Relaxed crystal structures

NbMoSe (P4/nmm), relaxed in r2SCAN+rVV10:
{"group": "P4/nmm", "origin": 2, "cell": {"a": 3.321, "c": 9.98}, "sites": [["Mo", "2c", 0.25, 0.25, 0.0721], ["Nb", "2c", 0.25, 0.25, 0.7691], ["Se", "2c", 0.25, 0.25, 0.3537]]}

NbAsO4 (P21/c), relaxed in r2SCAN+rVV10:
{"group": "P2_1/c", "cell": {"a": 12.076, "b": 4.841, "c": 5.463, "beta": 89.78}, "sites": [["Nb", "4e", 0.1149, 0.0087, 0.3261], ["As", "4e", 0.3666, 0.4164, 0.3402], ["O", "4e", 0.2517, 0.1824, 0.3828], ["O", "4e", 0.1535, 0.7925, 0.0639], ["O", "4e", 0.9576, 0.8144, 0.3493], ["O", "4e", 0.4365, 0.2011, 0.1131]]}

NbAsO4 (P21/c), relaxed in r2SCAN+D3:
{"group": "P2_1/c", "cell": {"a": 12.091, "b": 4.844, "c": 5.469, "beta": 89.82}, "sites": [["Nb", "4e", 0.1147, 0.0085, 0.326], ["As", "4e", 0.3662, 0.4154, 0.3408], ["O", "4e", 0.2513, 0.182, 0.3823], ["O", "4e", 0.1532, 0.7915, 0.0651], ["O", "4e", 0.9577, 0.8136, 0.3498], ["O", "4e", 0.436, 0.2019, 0.1133]]}

GeNbO3F (P21/c), relaxed in r2SCAN+rVV10:
{"group": "P2_1/c", "cell": {"a": 12.248, "b": 4.824, "c": 5.546, "beta": 89.74}, "sites": [["Nb", "4e", 0.1133, 0.0092, 0.3237], ["Ge", "4e", 0.3474, 0.4567, 0.3139], ["O", "4e", 0.2467, 0.1856, 0.3837], ["O", "4e", 0.1527, 0.7862, 0.0688], ["O", "4e", 0.9587, 0.808, 0.3547], ["F", "4e", 0.4281, 0.1944, 0.1029]]}

SnNbO3F (P21/c), relaxed in r2SCAN+rVV10:
{"group": "P2_1/c", "cell": {"a": 12.353, "b": 4.883, "c": 5.527, "beta": 93.4}, "sites": [["Nb", "4e", 0.112, 0.0113, 0.3351], ["Sn", "4e", 0.3464, 0.488, 0.2895], ["O", "4e", 0.2456, 0.1732, 0.4318], ["O", "4e", 0.1496, 0.7915, 0.0825], ["O", "4e", 0.9576, 0.8131, 0.3465], ["F", "4e", 0.4366, 0.1751, 0.1324]]}

PbNbO3F (P21/c), relaxed in r2SCAN+rVV10:
{"group": "P2_1/c", "cell": {"a": 12.208, "b": 4.893, "c": 5.623, "beta": 94.64}, "sites": [["Nb", "4e", 0.1121, 0.0093, 0.3355], ["Pb", "4e", 0.3507, 0.5085, 0.2961], ["O", "4e", 0.245, 0.1677, 0.44], ["O", "4e", 0.1547, 0.789, 0.0921], ["O", "4e", 0.9585, 0.8066, 0.3507], ["F", "4e", 0.4389, 0.1246, 0.1827]]}

SnNb2AsO7F (Pc), relaxed in r2SCAN+rVV10:
{"group": "Pc", "cell": {"a": 12.23, "b": 4.863, "c": 5.493, "beta": 91.18}, "sites": [["Nb", "2a", 0.1139, 0.7588, 0.334], ["As", "2a", 0.3623, 0.1641, 0.3684], ["O", "2a", 0.2501, 0.93, 0.3977], ["O", "2a", 0.152, 0.5405, 0.0778], ["O", "2a", 0.9591, 0.5658, 0.3521], ["O", "2a", 0.4329, 0.9601, 0.1403], ["Nb", "2a", 0.8874, 0.7386, 0.6761], ["Sn", "2a", 0.6497, 0.2589, 0.7384], ["O", "2a", 0.7534, 0.5752, 0.5917], ["O", "2a", 0.8498, 0.956, 0.9366], ["O", "2a", 0.044, 0.9378, 0.6553], ["F", "2a", 0.5604, 0.5748, 0.9049]]}

PbSn3Nb4O12F4 (P1), relaxed in r2SCAN+rVV10:
{"group": "P1", "cell": {"a": 12.309, "b": 4.885, "c": 5.547, "alpha": 90.19, "beta": 93.74, "gamma": 89.97}, "sites": [["Nb", "1a", 0.112, 0.011, 0.335], ["Nb", "1a", 0.8874, 0.5072, 0.1632], ["Nb", "1a", 0.8872, 0.9858, 0.6617], ["Nb", "1a", 0.1113, 0.4882, 0.8331], ["Pb", "1a", 0.3482, 0.5235, 0.2911], ["Sn", "1a", 0.6517, 0.9855, 0.2069], ["Sn", "1a", 0.6544, 0.5081, 0.7103], ["Sn", "1a", 0.3485, 0.0209, 0.7931], ["O", "1a", 0.2446, 0.1649, 0.4354], ["O", "1a", 0.7526, 0.6683, 0.0639], ["O", "1a", 0.753, 0.8232, 0.5635], ["O", "1a", 0.2444, 0.3235, 0.9273], ["O", "1a", 0.1521, 0.7855, 0.0851], ["O", "1a", 0.8491, 0.2871, 0.4127], ["O", "1a", 0.8487, 0.2071, 0.9116], ["O", "1a", 0.1494, 0.7021, 0.5797], ["O", "1a", 0.9564, 0.8082, 0.345], ["O", "1a", 0.0413, 0.3088, 0.1503], ["O", "1a", 0.0415, 0.1837, 0.6509], ["O", "1a", 0.957, 0.6862, 0.8456], ["F", "1a", 0.4362, 0.1537, 0.137], ["F", "1a", 0.5586, 0.6738, 0.3597], ["F", "1a", 0.5632, 0.8234, 0.8616], ["F", "1a", 0.4379, 0.3389, 0.6567]]}

PbSn3Nb4O12F4 (P-1), relaxed in r2SCAN+rVV10:
{"group": "P-1", "cell": {"a": 12.318, "b": 9.77, "c": 5.551, "alpha": 90.14, "beta": 93.74, "gamma": 89.99}, "sites": [["Nb", "2i", 0.1141, 0.0072, 0.3391], ["Nb", "2i", 0.1136, 0.243, 0.8338], ["Nb", "2i", 0.1103, 0.505, 0.3343], ["Nb", "2i", 0.1104, 0.7478, 0.8369], ["Pb", "2i", 0.3501, 0.2625, 0.2943], ["Sn", "2i", 0.3537, 0.0074, 0.8], ["Sn", "2i", 0.3437, 0.7444, 0.2858], ["Sn", "2i", 0.3426, 0.5103, 0.7864], ["O", "2i", 0.2452, 0.0854, 0.4338], ["O", "2i", 0.2468, 0.164, 0.9277], ["O", "2i", 0.2459, 0.5861, 0.4371], ["O", "2i", 0.245, 0.6638, 0.9354], ["O", "2i", 0.1535, 0.395, 0.0882], ["O", "2i", 0.1519, 0.3556, 0.5854], ["O", "2i", 0.1499, 0.8942, 0.0856], ["O", "2i", 0.1483, 0.8525, 0.5825], ["O", "2i", 0.9587, 0.4057, 0.3461], ["O", "2i", 0.959, 0.3456, 0.847], ["O", "2i", 0.9561, 0.9061, 0.3483], ["O", "2i", 0.9567, 0.8433, 0.8488], ["F", "2i", 0.4407, 0.0844, 0.1333], ["F", "2i", 0.4401, 0.1679, 0.6541], ["F", "2i", 0.4324, 0.5805, 0.1438], ["F", "2i", 0.4388, 0.6644, 0.6433]]}

PbSn3Nb4O12F4 (P2/c), relaxed in r2SCAN+rVV10:
{"group": "P2/c", "cell": {"a": 24.074, "b": 4.904, "c": 5.538, "beta": 89.26}, "sites": [["Sn", "2e", 0, 0.7308, 0.25], ["Pb", "2f", 0.5, 0.7628, 0.25], ["Sn", "4g", 0.3533, 0.2413, 0.206], ["Nb", "4g", 0.1201, 0.7399, 0.6622], ["Nb", "4g", 0.2341, 0.7605, 0.2936], ["O", "4g", 0.0513, 0.5805, 0.5862], ["O", "4g", 0.1013, 0.9566, 0.9215], ["O", "4g", 0.1992, 0.9351, 0.6254], ["O", "4g", 0.3032, 0.9164, 0.3692], ["O", "4g", 0.2529, 0.5439, 0.0339], ["O", "4g", 0.1551, 0.5642, 0.3305], ["F", "4g", 0.4012, 0.9239, 0.0384], ["F", "4g", 0.4537, 0.3947, 0.1061]]}
